Relaxed structures: Ia-3 Sc2O3(110) on P-4m2 Si3Ge(112) [diamond structure (110)]

2 cells of Sc2O3(110) on 3 of Si3Ge(112), with [001] along [20-1]; the film is strained by −3.5% and −3.7% in the plane and +3.4% along its normal. The learned potential PET-MAD placed the film on the substrate, for up to three pairs of terminations. DFT then relaxed up to 6 Å on each side of the interface, with the rest of the substrate held and the rest of the film rigid, and the same atoms of each slab alone.

The strained slab of Ia-3 Sc2O3(110) alone (144 O and 96 Sc atoms), relaxed in r2SCAN+rVV10:
240
Lattice="5.4703 7.7543 0 -10.9406 7.7543 0 0 0 33.6" pbc="T T F"
O 0.556 2.739 6.696
O -2.179 10.493 6.696
O -2.139 4.418 6.779
O -7.362 9.05 6.838
O 0.842 9.048 6.841
O -4.874 12.172 6.779
Sc -2.561 6.372 6.92
O -3.607 8.083 6.873
O 4.598 8.083 6.872
Sc -5.296 14.126 6.92
Sc -0.028 4.603 7.096
Sc -2.763 12.358 7.096
Sc -5.557 8.446 7.153
Sc 2.649 8.446 7.153
O -6.201 4.89 7.279
O 2.004 4.89 7.279
O -8.886 6.609 7.303
O -0.68 6.609 7.304
Sc -8.475 10.605 7.306
Sc -0.27 10.605 7.306
Sc -0.225 1.791 8.325
Sc -2.96 9.545 8.325
O -2.295 1.902 8.634
O -6.123 7.283 8.641
O 2.083 7.283 8.641
O -5.03 9.656 8.635
Sc -2.578 3.936 8.749
O -3.341 5.927 8.684
Sc -8.101 7.791 8.725
Sc 0.105 7.792 8.725
Sc -5.313 11.69 8.749
O -6.076 13.682 8.684
O -4.547 3.515 8.945
O -0.475 3.854 8.921
O -9.215 9.48 8.89
O -1.01 9.48 8.891
O -7.282 11.269 8.945
O -3.21 11.608 8.921
Sc -5.366 5.423 9.044
Sc 2.839 5.423 9.044
O -8.951 6.639 10.222
O -0.745 6.639 10.222
O -0.474 0.849 10.305
Sc -5.306 8.403 10.328
Sc 2.9 8.403 10.328
O -3.209 8.603 10.305
O 1.71 4.483 10.507
O -1.026 12.237 10.507
Sc -2.785 6.566 10.591
O -7.294 8.634 10.624
O 0.912 8.634 10.624
Sc -8.262 10.43 10.576
Sc -0.057 10.43 10.576
Sc -5.521 14.32 10.591
O -2.354 4.509 10.808
Sc -0.26 4.712 10.833
O -5.089 12.264 10.809
Sc -2.995 12.466 10.833
O -4.831 6.495 10.904
O 3.375 6.495 10.904
Sc -8.432 7.658 12.081
Sc -0.227 7.658 12.081
O -4.576 3.638 12.196
O -5.107 9.235 12.216
O 3.099 9.235 12.216
O -9.217 9.598 12.234
O -1.012 9.598 12.234
O -7.311 11.392 12.196
Sc -0.265 1.41 12.353
Sc -5.697 5.34 12.353
Sc 2.509 5.34 12.353
Sc -3 9.164 12.353
O -0.518 3.432 12.472
O -7.674 5.834 12.511
O 0.531 5.834 12.511
O -2.232 7.2 12.488
O -3.253 11.187 12.472
O -4.967 14.954 12.488
Sc -2.606 3.526 12.624
Sc -5.341 11.281 12.624
O -4.908 6.551 13.821
O 3.297 6.552 13.821
O -7.599 8.228 13.912
O 0.606 8.228 13.912
Sc -8.108 10.279 13.884
Sc 0.098 10.279 13.884
O -2.074 4.929 14.082
O -4.809 12.683 14.082
O 1.972 4.313 14.222
Sc -0.051 4.623 14.152
Sc -5.521 8.5 14.151
Sc 2.685 8.5 14.151
O -0.763 12.067 14.222
Sc -2.786 12.377 14.152
O -0.707 1.016 14.389
Sc -2.937 6.717 14.418
O -3.442 8.77 14.389
Sc -5.673 14.471 14.418
O -3.4 2.691 14.481
O -6.135 10.445 14.481
Sc -5.702 5.718 15.676
Sc 2.503 5.718 15.676
O -0.635 3.408 15.791
O -7.791 5.811 15.83
O 0.414 5.811 15.83
O -8.811 9.796 15.814
O -0.605 9.796 15.814
O -3.37 11.162 15.791
Sc -2.611 3.902 15.948
Sc -5.346 11.656 15.948
Sc -8.043 7.833 15.95
Sc 0.162 7.833 15.95
O -3.731 5.606 16.105
O -10.032 7.4 16.069
O -1.827 7.4 16.069
O -5.938 7.763 16.086
O 2.268 7.763 16.086
O -6.467 13.36 16.105
Sc 0.124 1.583 16.221
Sc -2.611 9.338 16.221
O -3.483 2.752 17.417
O -6.218 10.506 17.417
Sc 0.146 4.53 17.479
O -5.959 4.735 17.506
O 2.247 4.735 17.506
Sc -2.589 12.284 17.479
Sc -2.788 6.558 17.748
O -3.749 8.366 17.681
O 4.456 8.366 17.681
Sc -8.258 10.438 17.747
Sc -0.053 10.438 17.747
Sc -5.523 14.312 17.748
O -1.823 4.753 17.816
O -4.559 12.507 17.816
O -7.821 8.385 17.987
O 0.385 8.385 17.987
Sc -5.721 8.593 18.016
Sc 2.485 8.593 18.016
O 0.645 2.614 18.078
O -2.091 10.368 18.078
Sc -2.962 3.781 19.273
Sc -5.697 11.535 19.273
O 0.364 5.358 19.409
O -3.747 5.72 19.426
O -10.046 7.515 19.389
O -1.841 7.515 19.389
O -2.371 13.113 19.409
O -6.482 13.475 19.426
Sc -0.226 1.462 19.546
Sc -5.735 5.287 19.545
Sc 2.47 5.287 19.545
Sc -2.962 9.217 19.546
O -2.204 1.957 19.704
O -5.988 7.31 19.664
O 2.217 7.31 19.664
O -4.939 9.711 19.704
O -7.702 11.077 19.68
O 0.504 11.077 19.68
Sc -8.076 7.403 19.817
Sc 0.13 7.404 19.817
O 0.562 2.674 21.013
O -2.173 10.429 21.013
O -2.129 4.351 21.104
Sc -2.637 6.402 21.077
O -4.864 12.105 21.104
Sc -5.372 14.156 21.077
Sc -0.051 4.623 21.343
Sc -5.521 8.5 21.344
Sc 2.684 8.5 21.344
O -7.544 8.806 21.274
O 0.661 8.806 21.274
Sc -2.786 12.377 21.343
O -3.498 8.19 21.414
O 4.707 8.19 21.414
O -6.177 4.893 21.581
O 2.028 4.893 21.581
Sc -8.408 10.594 21.61
Sc -0.202 10.594 21.61
O -8.87 6.568 21.673
O -0.665 6.568 21.673
Sc -0.224 1.86 22.844
Sc -2.959 9.614 22.844
O -2.329 1.942 22.995
O -3.368 5.913 22.975
O -6.111 7.277 22.959
O 2.094 7.277 22.959
O -5.064 9.697 22.995
O -6.103 13.667 22.975
Sc -2.576 3.955 23.1
Sc -8.092 7.796 23.121
Sc 0.113 7.796 23.121
Sc -5.311 11.709 23.1
O -4.562 3.52 23.259
O -0.459 3.894 23.292
O -9.202 9.502 23.291
O -0.997 9.502 23.291
O -7.297 11.275 23.259
O -3.194 11.648 23.292
Sc -5.347 5.446 23.366
Sc 2.858 5.446 23.366
O -0.502 0.828 24.619
O -8.977 6.61 24.598
O -0.772 6.61 24.598
Sc -5.348 8.405 24.619
Sc 2.858 8.405 24.619
O -3.237 8.582 24.619
O 1.717 4.486 24.884
Sc -2.806 6.54 24.928
O -1.019 12.241 24.884
Sc -5.541 14.294 24.928
O -7.306 8.613 24.954
O 0.9 8.613 24.954
Sc -8.25 10.409 25.02
Sc -0.045 10.409 25.02
O -2.391 4.47 25.121
O -5.126 12.225 25.121
O -4.84 6.493 25.235
O 3.365 6.493 25.235
Sc -0.261 4.697 25.293
Sc -2.996 12.451 25.293
Sc -8.548 7.621 26.35
Sc -0.343 7.621 26.35
Sc -5.733 5.351 26.55
Sc 2.473 5.351 26.55
O -5.11 9.204 26.515
O 3.095 9.204 26.515
O -9.263 9.523 26.476
O -1.058 9.523 26.476
Sc -0.258 1.395 26.557
Sc -2.993 9.149 26.557
O -4.591 3.749 26.728
O -7.326 11.504 26.728
Sc -2.633 3.353 26.762
O -0.628 3.424 26.814
O -2.318 7.2 26.792
Sc -5.368 11.108 26.762
O -3.363 11.178 26.814
O -5.053 14.954 26.792
O -7.539 6 26.891
O 0.667 6 26.891

The interface (36 Ge, 12 H, 144 O, 96 Sc and 108 Si atoms), relaxed in r2SCAN+rVV10:
396
Lattice="5.4703 7.7543 0 -10.9406 7.7543 0 0 0 60.48" pbc="T T F"
H -7.316 5.804 7.736
H -1.846 5.804 7.736
H 3.625 5.804 7.736
H -1.89 1.839 7.766
H -4.942 3.796 7.751
H 0.528 3.796 7.751
H -10.456 7.722 7.778
H -4.986 7.722 7.778
H 0.485 7.722 7.778
H -7.36 9.593 7.766
H -1.89 9.593 7.766
H -4.942 11.55 7.751
Si -4.063 3.798 8.959
Si 1.407 3.798 8.959
Ge -2.754 5.775 8.976
Ge 2.717 5.775 8.976
Si -9.588 7.719 8.995
Si -4.117 7.719 8.995
Si 1.353 7.719 8.995
Si -8.218 9.62 8.992
Si -2.747 9.62 8.992
Si 2.723 9.62 8.992
Si -4.063 11.552 8.959
Ge -2.754 13.53 8.976
Si -1.355 1.853 10.879
Ge 0.006 3.818 10.888
Si -6.844 5.774 10.915
Si -1.374 5.774 10.915
Si -5.474 7.686 10.907
Si -0.004 7.686 10.907
Si -6.826 9.607 10.879
Si -1.355 9.607 10.879
Ge -5.465 11.573 10.888
Ge 0.006 11.573 10.888
Si -6.844 13.529 10.915
Si -5.474 15.441 10.907
Si -2.733 5.747 12.836
Si 2.737 5.747 12.836
Si -9.567 7.663 12.812
Si -4.097 7.663 12.812
Si 1.374 7.663 12.812
Ge -8.206 9.629 12.831
Ge -2.736 9.629 12.831
Ge 2.735 9.629 12.831
Si -2.733 13.502 12.836
Si -4.105 3.836 12.854
Si 1.366 3.836 12.854
Si -4.105 11.59 12.854
Si -6.838 5.724 14.749
Si -1.368 5.724 14.749
Si -6.838 13.478 14.749
Si -1.368 1.885 14.787
Si 0 3.805 14.768
Ge -5.47 7.682 14.768
Ge 0 7.682 14.768
Si -6.838 9.64 14.787
Si -1.368 9.64 14.787
Si -5.47 11.559 14.768
Si 0 11.559 14.768
Ge -5.47 15.436 14.768
Si -4.103 3.794 16.687
Si 1.368 3.794 16.687
Ge -2.735 5.752 16.706
Ge 2.735 5.752 16.706
Si -9.573 7.71 16.726
Si -4.103 7.71 16.726
Si 1.368 7.71 16.726
Si -8.205 9.629 16.706
Si -2.735 9.629 16.706
Si 2.735 9.629 16.706
Si -4.103 11.549 16.687
Ge -2.735 13.507 16.706
Si -1.368 1.865 18.626
Ge 0 3.823 18.645
Si -5.47 7.7 18.645
Si 0 7.7 18.645
Si -6.838 9.619 18.626
Si -1.368 9.619 18.626
Ge -5.47 11.577 18.645
Ge 0 11.577 18.645
Si -5.47 15.454 18.645
Si -6.838 5.781 18.664
Si -1.368 5.781 18.664
Si -6.838 13.535 18.664
Si -4.103 3.851 20.603
Si 1.368 3.851 20.603
Si -2.735 5.77 20.583
Si 2.735 5.77 20.583
Si -9.573 7.69 20.564
Si -4.103 7.69 20.564
Si 1.368 7.69 20.564
Ge -8.205 9.648 20.583
Ge -2.735 9.648 20.583
Ge 2.735 9.648 20.583
Si -4.103 11.605 20.603
Si -2.735 13.525 20.583
Si -1.368 1.922 22.541
Si 0 3.841 22.522
Si -6.838 5.76 22.503
Si -1.368 5.76 22.503
Ge -5.47 7.718 22.522
Ge 0 7.718 22.522
Si -6.838 9.676 22.541
Si -1.368 9.676 22.541
Si -5.47 11.595 22.522
Si 0 11.595 22.522
Si -6.838 13.514 22.503
Ge -5.47 15.472 22.522
Si -4.103 3.831 24.441
Si 1.368 3.831 24.441
Si -4.103 11.585 24.441
Ge -2.735 5.788 24.46
Ge 2.735 5.789 24.46
Si -9.573 7.746 24.48
Si -4.103 7.746 24.48
Si 1.368 7.746 24.48
Si -8.205 9.666 24.46
Si -2.735 9.666 24.46
Si 2.735 9.666 24.46
Ge -2.735 13.543 24.46
Si -1.319 1.879 26.31
Si -0.049 7.698 26.348
Ge -5.472 3.895 26.366
Si -6.843 5.843 26.446
Si 4.069 5.771 26.439
Si -5.473 7.748 26.387
Si -6.859 9.672 26.429
Si -1.331 9.667 26.354
Ge -5.442 11.611 26.412
Si -5.489 15.438 26.382
Ge 0.033 3.84 26.505
Si -1.382 5.781 26.471
Ge 2.6 9.605 28.056
Si -4.007 3.926 28.228
Si 1.288 7.648 28.24
Si 2.673 5.755 28.349
Si -9.582 7.657 28.324
Si -4.065 7.714 28.256
Ge -2.722 9.671 28.326
Si -4.015 11.661 28.332
Si -8.13 5.819 28.443
Ge -8.313 9.661 28.434
Si -2.655 5.834 28.491
Si 1.248 3.873 28.66
Ge 5.011 7.648 29.809
Si -6.385 9.622 29.78
Si -0.944 9.673 29.867
Si -1.69 1.874 30.061
Si -5.478 11.7 30.114
Si -5.253 3.896 30.153
Si -6.594 5.826 30.276
Si 3.904 5.668 30.357
Ge -5.085 7.736 30.421
Ge 0.282 7.725 30.402
Si -0.347 3.692 30.626
Si -1.39 5.901 30.625
O -7.109 5.695 31.902
O -0.257 2.995 32.2
O -1.996 6.292 32.187
Sc -2.531 2.64 32.541
O 0.945 5.259 32.643
Sc -5.144 10.504 32.608
Sc -2.874 8.463 32.722
O -3.04 10.486 32.675
O -4.763 14.217 32.67
Sc -0.041 0.569 32.764
Sc -5.491 4.517 32.834
Sc 2.803 4.643 32.814
O -7.11 10.697 32.863
Sc -8.294 6.955 33.04
O -9.1 8.8 32.993
Sc 0.103 7.017 33.066
O 1.091 10.674 33.065
O -4.868 8.658 33.151
O -0.977 8.707 33.177
O 3.453 8.671 33.151
Sc 0.034 4.048 34.11
O -4.587 5.721 34.093
O -2.034 3.763 34.217
O 3.639 5.748 34.217
Sc -2.85 11.566 34.349
Sc -8.006 9.685 34.439
O -4.913 11.506 34.369
Sc -2.56 5.765 34.464
O -7.087 7.842 34.478
O 1.181 7.917 34.521
Sc 0.118 9.665 34.538
Sc -5.271 13.559 34.545
O 1.954 3.742 34.591
O -0.855 11.576 34.556
O -0.543 5.926 34.773
Sc -5.103 7.638 34.821
O -2.986 7.749 34.761
O 5.256 7.807 34.838
O -3.173 13.555 34.751
Sc 3.149 7.662 34.869
O -0.219 3.145 36.147
Sc -5.107 4.688 36.055
Sc 3.091 4.679 36.063
O -8.959 8.714 36.177
O -0.773 8.707 36.207
O -7.071 10.497 36.208
O 1.139 10.533 36.207
O -2.983 10.812 36.199
Sc -2.306 3.195 36.276
Sc -7.853 7.019 36.308
Sc 0.352 7.012 36.327
O -3.092 5.167 36.383
Sc -5.122 10.917 36.365
O -5.873 6.49 36.487
O 2.326 6.503 36.497
O -4.831 8.902 36.46
O 3.384 8.947 36.479
O -5.86 12.899 36.484
Sc 0.021 1.095 36.601
Sc -2.737 8.769 36.59
O -0.436 5.79 37.778
Sc -8.177 9.816 37.841
Sc 0.029 9.816 37.841
O -3.171 13.544 37.778
O 2.256 4.114 37.869
O -0.48 11.868 37.869
O -3.27 7.412 38.039
O 4.935 7.412 38.039
Sc 0.177 3.841 38.108
Sc -5.293 7.718 38.109
Sc 2.913 7.718 38.109
Sc -2.558 11.596 38.108
O -7.316 8.028 38.179
O 0.89 8.028 38.179
O -1.902 3.571 38.346
O -4.637 11.325 38.346
O 0.791 1.896 38.438
Sc -2.406 5.625 38.375
O -1.944 9.65 38.438
Sc -5.142 13.379 38.375
Sc -7.847 6.623 39.633
Sc 0.358 6.623 39.633
O -4.709 8.933 39.748
O 3.496 8.933 39.748
O -5.758 6.53 39.786
O 2.447 6.53 39.786
O -7.474 10.299 39.77
O 0.732 10.299 39.77
Sc 0.003 0.685 39.905
Sc -5.506 4.508 39.907
Sc 2.699 4.508 39.907
Sc -2.733 8.44 39.905
O 0.594 4.579 40.043
O -3.517 4.941 40.026
O -2.141 12.333 40.043
O -6.252 12.695 40.026
O -1.612 6.736 40.062
O -4.348 14.49 40.062
Sc -2.733 3.004 40.177
Sc -5.468 10.758 40.177
O 0.874 1.835 41.374
Sc -5.49 7.811 41.435
Sc 2.715 7.811 41.435
O -1.861 9.589 41.374
O -7.59 7.606 41.463
O 0.615 7.606 41.463
O -1.595 3.975 41.638
O -4.33 11.73 41.638
Sc -2.556 5.783 41.705
Sc -8.026 9.658 41.704
Sc 0.179 9.658 41.704
Sc -5.291 13.537 41.705
O -3.52 7.588 41.773
O 4.685 7.588 41.773
O 2.477 3.957 41.944
O -0.258 11.711 41.944
Sc 0.377 3.749 41.973
O -5.989 9.727 42.035
O 2.217 9.727 42.035
Sc -2.358 11.503 41.973
Sc 0.353 0.806 43.23
Sc -2.382 8.561 43.23
O -3.503 4.826 43.345
O -6.238 12.58 43.345
O -1.597 6.621 43.383
O -5.708 6.983 43.366
O 2.498 6.983 43.366
O -4.332 14.375 43.383
Sc -2.382 3.124 43.502
Sc -7.814 7.054 43.502
Sc 0.391 7.054 43.502
Sc -5.117 10.879 43.502
O 0.644 5.032 43.621
O -8.583 9.018 43.637
O -0.377 9.018 43.637
O -2.091 12.786 43.621
O -0.405 2.63 43.66
O -3.14 10.384 43.66
Sc -5.473 4.938 43.774
Sc 2.732 4.938 43.774
Sc -2.707 5.939 45.034
O -5.906 9.667 44.97
O 2.3 9.667 44.97
Sc -5.442 13.694 45.034
O -3.215 7.991 45.061
O 4.991 7.991 45.061
O 2.2 3.535 45.231
O -0.535 11.289 45.231
Sc 0.177 3.841 45.301
Sc -5.293 7.719 45.3
Sc 2.912 7.719 45.3
Sc -2.558 11.595 45.301
O -1.845 4.151 45.371
O -4.58 11.905 45.371
O -7.372 7.448 45.538
O 0.833 7.448 45.538
O -4.679 5.773 45.63
O 3.526 5.773 45.63
Sc -7.877 9.502 45.567
Sc 0.329 9.502 45.567
Sc -2.377 2.745 46.825
Sc -5.112 10.5 46.825
O 0.761 5.056 46.94
O -1.974 12.81 46.94
O -0.288 2.653 46.979
O -2.003 6.422 46.963
O -3.023 10.408 46.979
O -4.739 14.176 46.963
Sc -0.036 0.631 47.099
Sc -5.468 4.562 47.097
Sc 2.738 4.562 47.097
Sc -2.771 8.385 47.099
O -4.876 8.456 47.235
O 3.329 8.456 47.235
O -8.988 8.818 47.218
O -0.782 8.818 47.218
O -7.083 10.613 47.254
O 1.123 10.613 47.254
Sc -8.203 6.881 47.37
Sc 0.002 6.881 47.37
O -4.604 5.718 48.545
O 3.601 5.718 48.545
O -2.121 3.729 48.642
Sc -0.029 3.932 48.613
O -4.856 11.484 48.642
Sc -2.765 11.687 48.613
O -7.067 7.852 48.825
O 1.138 7.852 48.825
O 1.941 3.705 48.94
Sc -2.556 5.788 48.858
Sc -8.031 9.65 48.868
Sc 0.175 9.65 48.868
O -0.794 11.459 48.94
Sc -5.291 13.542 48.858
Sc -5.081 7.622 49.115
Sc 3.125 7.622 49.115
O -2.985 7.825 49.144
O 5.221 7.825 49.144
O -0.517 5.858 49.229
O -3.252 13.612 49.229
Sc -5.145 4.642 50.403
Sc 3.061 4.642 50.403
O -0.244 3.07 50.523
O -7.054 10.49 50.499
O 1.151 10.49 50.499
O -2.979 10.824 50.523
O -8.986 8.698 50.551
O -0.781 8.698 50.551
Sc -2.349 3.154 50.692
Sc -7.876 7.012 50.732
Sc 0.33 7.012 50.732
Sc -5.084 10.909 50.692
O -3.12 5.152 50.763
O -5.897 6.5 50.804
O 2.308 6.5 50.804
O -4.8 8.875 50.813
O 3.405 8.875 50.813
O -5.856 12.906 50.763
Sc 0.005 1.006 51.12
Sc -2.73 8.761 51.12
Sc -8.242 9.823 52.136
Sc -0.037 9.823 52.136
O 2.243 4.106 52.175
O -0.44 5.827 52.161
O -0.492 11.86 52.175
O -3.175 13.581 52.161
Sc 0.205 3.82 52.338
Sc -5.329 7.659 52.293
Sc 2.877 7.659 52.293
Sc -2.531 11.575 52.338
Sc -2.329 5.595 52.522
Sc -5.064 13.35 52.522
O -3.379 7.306 52.583
O 4.827 7.306 52.583
O -7.14 8.253 52.595
O 1.065 8.253 52.595
O 0.796 1.955 52.743
O -1.912 3.638 52.659
O -1.939 9.71 52.743
O -4.647 11.393 52.659

The strained slab of Ia-3 Sc2O3(110) alone (144 O and 96 Sc atoms), relaxed in r2SCAN+rVV10:
240
Lattice="5.4703 7.7543 0 -10.9406 7.7543 0 0 0 33.6" pbc="T T F"
O -7.316 5.232 6.703
O 0.89 5.232 6.703
Sc -2.398 2.592 6.828
O -0.394 2.657 6.784
O -2.094 6.431 6.796
Sc -5.133 10.347 6.828
O -3.129 10.412 6.784
O -4.829 14.186 6.796
O -7.093 10.737 6.872
O 1.113 10.737 6.872
Sc -0.034 0.618 7.027
Sc -5.512 4.575 7.05
Sc 2.693 4.575 7.05
Sc -2.769 8.373 7.027
O -4.882 8.445 7.083
O 3.323 8.446 7.083
O -9.041 8.754 7.129
O -0.835 8.754 7.129
Sc -8.318 6.855 7.245
Sc -0.112 6.855 7.245
Sc -0.034 3.929 8.31
Sc -2.769 11.684 8.31
O -4.613 5.717 8.358
O 3.593 5.717 8.358
O -2.16 3.705 8.476
O -4.895 11.459 8.476
O -7.076 7.845 8.643
O 1.129 7.845 8.643
Sc -8.014 9.641 8.573
Sc 0.191 9.641 8.573
O 1.945 3.715 8.711
Sc -2.579 5.772 8.664
O -0.79 11.469 8.711
Sc -5.314 13.526 8.664
O -0.549 5.849 8.996
Sc -5.12 7.628 8.978
Sc 3.086 7.628 8.978
O -3.007 7.809 8.975
O 5.198 7.809 8.975
O -3.284 13.603 8.996
Sc -5.117 4.672 10.227
Sc 3.088 4.672 10.227
O -0.228 3.126 10.306
O -8.976 8.734 10.302
O -0.771 8.734 10.302
O -7.067 10.503 10.341
O 1.139 10.503 10.341
O -2.964 10.88 10.307
Sc -2.349 3.184 10.492
Sc -7.866 7.028 10.475
Sc 0.339 7.028 10.475
Sc -5.084 10.939 10.493
O -3.14 5.148 10.621
O -5.884 6.503 10.64
O 2.322 6.503 10.64
O -4.839 8.926 10.599
O 3.366 8.926 10.599
O -5.875 12.902 10.621
Sc 0.002 1.088 10.748
Sc -2.733 8.843 10.748
O -0.439 5.799 11.926
O -3.174 13.553 11.926
O 2.253 4.123 12.017
Sc -8.18 9.826 11.989
Sc 0.026 9.826 11.989
O -0.482 11.877 12.017
O -3.273 7.422 12.187
O 4.933 7.422 12.187
Sc 0.174 3.851 12.256
Sc -5.296 7.727 12.257
Sc 2.91 7.727 12.257
O -7.319 8.037 12.327
O 0.887 8.037 12.327
Sc -2.561 11.605 12.256
O -1.905 3.58 12.494
Sc -2.409 5.634 12.523
O -4.64 11.335 12.494
Sc -5.144 13.388 12.523
O 0.788 1.905 12.586
O -1.947 9.659 12.586
Sc -7.85 6.632 13.781
Sc 0.355 6.632 13.781
O -5.761 6.54 13.935
O 2.444 6.54 13.935
O -4.712 8.942 13.896
O 3.494 8.942 13.896
O -7.476 10.308 13.919
O 0.729 10.308 13.919
Sc 0 0.695 14.053
Sc -5.509 4.517 14.055
Sc 2.697 4.517 14.055
Sc -2.735 8.449 14.053
O 0.591 4.588 14.191
O -3.52 4.95 14.174
O -1.615 6.745 14.21
O -2.144 12.342 14.191
O -6.255 12.704 14.174
O -4.35 14.499 14.21
Sc -2.736 3.013 14.325
Sc -5.471 10.767 14.325
O 0.871 1.844 15.522
O -1.864 9.598 15.522
O -7.593 7.615 15.611
O 0.612 7.615 15.611
Sc -5.493 7.82 15.584
Sc 2.712 7.82 15.584
O -1.597 3.985 15.786
O -4.332 11.739 15.786
Sc -2.559 5.792 15.853
O -3.523 7.597 15.921
O 4.682 7.597 15.921
Sc -8.029 9.667 15.852
Sc 0.177 9.667 15.852
Sc -5.294 13.547 15.853
Sc 0.374 3.758 16.121
O 2.474 3.966 16.092
Sc -2.361 11.512 16.121
O -0.261 11.72 16.092
O -5.991 9.736 16.183
O 2.214 9.737 16.183
Sc 0.35 0.816 17.378
Sc -2.385 8.57 17.378
O -3.506 4.835 17.494
O -1.6 6.63 17.531
O -5.71 6.992 17.514
O 2.495 6.992 17.514
O -6.241 12.59 17.494
O -4.335 14.385 17.531
Sc -7.817 7.063 17.65
Sc 0.388 7.063 17.65
Sc -2.385 3.134 17.651
Sc -5.12 10.888 17.651
O -0.407 2.639 17.809
O 0.642 5.041 17.77
O -8.585 9.027 17.785
O -0.38 9.027 17.785
O -3.143 10.394 17.809
O -2.094 12.795 17.77
Sc -5.476 4.947 17.922
Sc 2.729 4.947 17.922
O -5.909 9.676 19.118
O 2.297 9.676 19.118
Sc -2.709 5.949 19.182
O -3.218 8 19.209
O 4.988 8 19.209
Sc -5.445 13.703 19.182
O 2.197 3.544 19.379
Sc 0.175 3.85 19.449
Sc -5.296 7.728 19.448
Sc 2.909 7.728 19.448
O -0.538 11.299 19.379
Sc -2.561 11.605 19.449
O -1.848 4.16 19.519
O -4.583 11.915 19.519
O -7.375 7.457 19.686
O 0.831 7.457 19.686
Sc -7.88 9.511 19.715
Sc 0.326 9.511 19.715
O -4.682 5.782 19.778
O 3.523 5.782 19.778
Sc -2.38 2.755 20.973
Sc -5.115 10.509 20.973
O -0.291 2.663 21.127
O 0.758 5.065 21.089
O -2.006 6.431 21.111
O -3.026 10.417 21.127
O -1.977 12.82 21.089
O -4.741 14.185 21.111
Sc -0.039 0.64 21.248
Sc -5.471 4.572 21.245
Sc 2.735 4.572 21.245
Sc -2.774 8.394 21.248
O -4.879 8.465 21.383
O 3.326 8.465 21.383
O -8.99 8.827 21.366
O -0.785 8.827 21.366
O -7.085 10.622 21.402
O 1.12 10.622 21.402
Sc -8.206 6.89 21.518
Sc 0 6.89 21.518
O -4.607 5.728 22.693
O 3.598 5.728 22.693
O -2.123 3.739 22.79
Sc -0.032 3.942 22.761
O -4.859 11.493 22.79
Sc -2.767 11.696 22.761
Sc -2.559 5.797 23.006
O -7.07 7.862 22.973
O 1.136 7.862 22.973
Sc -8.034 9.659 23.016
Sc 0.172 9.659 23.016
Sc -5.294 13.552 23.006
O 1.938 3.714 23.088
O -0.797 11.468 23.088
Sc -5.084 7.631 23.263
Sc 3.122 7.631 23.263
O -2.988 7.834 23.292
O 5.218 7.834 23.292
O -0.519 5.867 23.378
O -3.255 13.622 23.378
Sc -5.148 4.651 24.551
Sc 3.058 4.651 24.551
O -7.057 10.499 24.647
O 1.148 10.499 24.647
O -0.247 3.079 24.671
O -8.989 8.707 24.699
O -0.784 8.707 24.699
O -2.982 10.833 24.671
Sc -2.352 3.163 24.84
Sc -5.087 10.918 24.84
O -3.123 5.161 24.911
Sc -7.878 7.021 24.88
Sc 0.327 7.021 24.88
O -5.859 12.916 24.911
O -5.9 6.509 24.953
O 2.305 6.509 24.953
O -4.803 8.885 24.961
O 3.402 8.885 24.961
Sc 0.003 1.016 25.269
Sc -2.733 8.77 25.269
O 2.24 4.115 26.323
O -0.443 5.836 26.309
Sc -8.245 9.832 26.284
Sc -0.039 9.832 26.284
O -0.495 11.869 26.323
O -3.178 13.59 26.309
Sc -5.331 7.669 26.442
Sc 2.874 7.669 26.442
Sc 0.202 3.83 26.486
Sc -2.533 11.584 26.486
Sc -2.332 5.605 26.67
O -3.382 7.316 26.731
O 4.824 7.316 26.731
O -7.143 8.262 26.743
O 1.062 8.262 26.743
Sc -5.067 13.359 26.67
O -1.915 3.647 26.807
O -4.65 11.402 26.807
O 0.794 1.965 26.891
O -1.942 9.719 26.891
